Relaxed structures: AuGa2 on CdSe(0001)

The contact is strained to fit the semiconductor's face, in one or more orientations, and the learned potential PET-MAD chose the terminations. DFT then relaxed each cell, with the semiconductor's middle held.

A periodic cell with two interfaces (Au12Cd21Ga26Se24), relaxed in r2SCAN:
83
Lattice="0 7.5277 0 -6.5192 -3.7639 0 2.0796 3.834 41.9791" pbc="T T T"
Se -4.346 2.509 1.332
Se 0 2.509 1.332
Se -2.173 6.273 1.332
Cd -4.346 0 2.212
Cd -2.173 3.764 2.212
Cd 0 7.528 2.212
Se -4.346 0 4.877
Se -2.173 3.764 4.877
Se 0 7.528 4.877
Cd -4.346 2.509 5.757
Cd 0 2.509 5.757
Cd -2.173 6.273 5.757
Se -4.33 2.493 8.4
Se -0.013 2.496 8.401
Se -2.174 6.282 8.402
Cd -4.35 -0.011 9.266
Cd -2.171 3.763 9.265
Cd 0.009 7.516 9.257
Se -4.632 -0.171 11.909
Se -2.179 4.074 11.91
Se 0.281 7.353 11.9
Ga -4.35 5.003 12.806
Ga -0.002 5.01 12.806
Ga -4.292 0.031 14.77
Ga -2.185 3.68 14.774
Ga -0.109 7.576 14.753
Au -4.369 5.007 15.339
Au -0.013 5.023 15.339
Au -2.21 1.26 15.553
Ga -4.417 2.537 16.395
Ga -0.009 2.538 16.373
Ga -2.214 6.245 16.372
Ga -4.36 5.013 18.004
Ga -0.008 5.024 18.004
Ga -2.188 1.258 18.177
Au -4.373 2.519 19.012
Au 0.002 2.523 18.975
Au -2.189 6.257 18.973
Ga -4.352 -0.007 19.778
Ga -2.175 3.765 19.778
Ga -0.005 7.526 19.763
Ga -4.305 2.487 21.614
Ga 0.048 2.494 21.587
Ga -2.134 6.242 21.586
Au -4.294 -0.032 22.479
Au -2.118 3.738 22.48
Au 0.046 7.503 22.48
Ga -2.13 1.232 23.128
Ga -4.302 4.996 23.152
Ga 0.044 4.995 23.152
Ga -4.425 0.07 25.139
Ga -2.25 3.837 25.139
Ga -0.07 7.594 25.145
Au -2.27 1.338 25.819
Au -4.437 5.102 25.834
Au -0.093 5.097 25.834
Ga -4.445 2.593 26.602
Ga -0.091 2.584 26.588
Ga -2.259 6.355 26.588
Se -4.452 2.595 29.136
Se -0.109 2.595 29.12
Se -2.282 6.361 29.12
Cd -4.452 0.083 30.017
Cd -2.276 3.851 30.017
Cd -0.106 7.613 30.016
Se -4.444 0.076 32.683
Se -2.269 3.842 32.683
Se -0.098 7.606 32.682
Cd -4.444 2.587 33.559
Cd -0.098 2.587 33.561
Cd -2.271 6.351 33.561
Se -4.44 2.579 36.223
Se -0.093 2.579 36.223
Se -2.266 6.343 36.223
Cd -4.44 0.07 37.102
Cd -2.266 3.834 37.102
Cd -0.093 7.598 37.102
Se -4.44 0.07 39.767
Se -2.266 3.834 39.767
Se -0.093 7.598 39.767
Cd -4.44 2.579 40.647
Cd -0.093 2.579 40.647
Cd -2.266 6.343 40.647
